Relaxed surfaces of RuAlLiH6 (R3)

Miller indices refer to the conventional cell with roughly a = 4.3 Å, c = 15.2 Å. A slab's termination, or an adsorbate's site, needn't be the most stable one. Unless it was free, the lattice is the bulk crystal's, which may come from another functional.

A (0001) slab (6 Al, 36 H, 6 Li and 6 Ru atoms), relaxed in r2SCAN with the first 20 atoms held:
54
Lattice="4.3552 0 0 0 7.5434 0 0 0 29.6816" pbc="T T F"
Li 0 2.514 12.297
Li 2.178 6.286 12.297
H 1.533 0.088 13.759
H 3.513 1.284 13.759
H 1.487 2.401 13.759
H 3.71 3.859 13.759
H 1.335 5.055 13.759
H 3.665 6.172 13.759
Ru 2.178 1.257 14.817
Ru 0 5.029 14.817
Al 0 2.514 14.932
Al 2.178 6.286 14.932
H 2.951 0.169 15.856
H 0.849 1.132 15.856
H 2.733 2.471 15.856
H 0.773 3.941 15.856
H 3.026 4.904 15.856
H 0.556 6.242 15.856
Li 2.178 1.257 17.384
Li 0 5.029 17.384
H 3.9 1.337 8.551
H 1.223 2.73 8.56
H 1.436 7.225 8.585
H 3.685 3.648 8.675
H 1.469 5.187 8.734
H 3.44 6.204 8.711
Li 2.162 1.257 8.872
Ru 0.001 2.495 9.702
Al 2.192 3.837 9.695
Ru 2.158 6.29 9.781
Al 4.329 7.453 9.76
H 0.772 1.386 10.714
H 3.016 2.381 10.717
H 0.574 3.697 10.738
H 2.904 5.179 10.82
H 0.825 6.209 10.836
H 2.758 7.508 10.799
H 3.733 1.39 18.424
H 1.295 2.564 18.434
H 1.472 7.347 18.43
H 3.669 3.652 18.477
H 1.593 5.119 18.486
H 3.475 6.347 18.47
Al 0.003 0.06 19.512
Ru 0.001 2.52 19.521
Ru 2.177 6.289 19.536
Al 2.175 3.714 19.566
H 2.754 7.528 20.55
H 0.684 1.399 20.587
H 3.065 2.475 20.605
H 0.63 3.658 20.598
H 2.94 5.18 20.575
H 0.816 6.196 20.558
Li 2.161 6.319 21.865

A (0001) slab (3 Al, 18 H, 3 Li and 3 Ru atoms), relaxed in r2SCAN with the first 9 atoms held:
27
Lattice="4.3552 0 0 -2.1776 3.7717 0 0 0 28.2197" pbc="T T F"
H -0.645 1.345 12.297
H 1.335 2.541 12.297
H -0.69 3.658 12.297
Ru 0 2.514 13.355
Al 0 0 13.47
H 0.773 1.426 14.394
H -1.329 2.389 14.394
H 0.556 3.728 14.394
Li 0 2.514 15.923
H 1.261 0.034 7.078
H 3.695 1.075 7.078
H 1.577 2.663 7.078
Al 2.178 1.257 8.064
Ru 0 0 8.198
H 3.009 0.036 9.239
H 0.704 1.148 9.239
H 2.82 2.588 9.239
Li 0 0 10.718
H 1.533 0.103 17.528
H 3.5 1.276 17.528
H 1.5 2.393 17.528
Ru 2.178 1.257 18.598
Al 0 2.514 18.653
H 2.942 0.155 19.635
H 0.84 1.147 19.635
H 2.75 2.471 19.635
Li 2.178 1.257 21.107
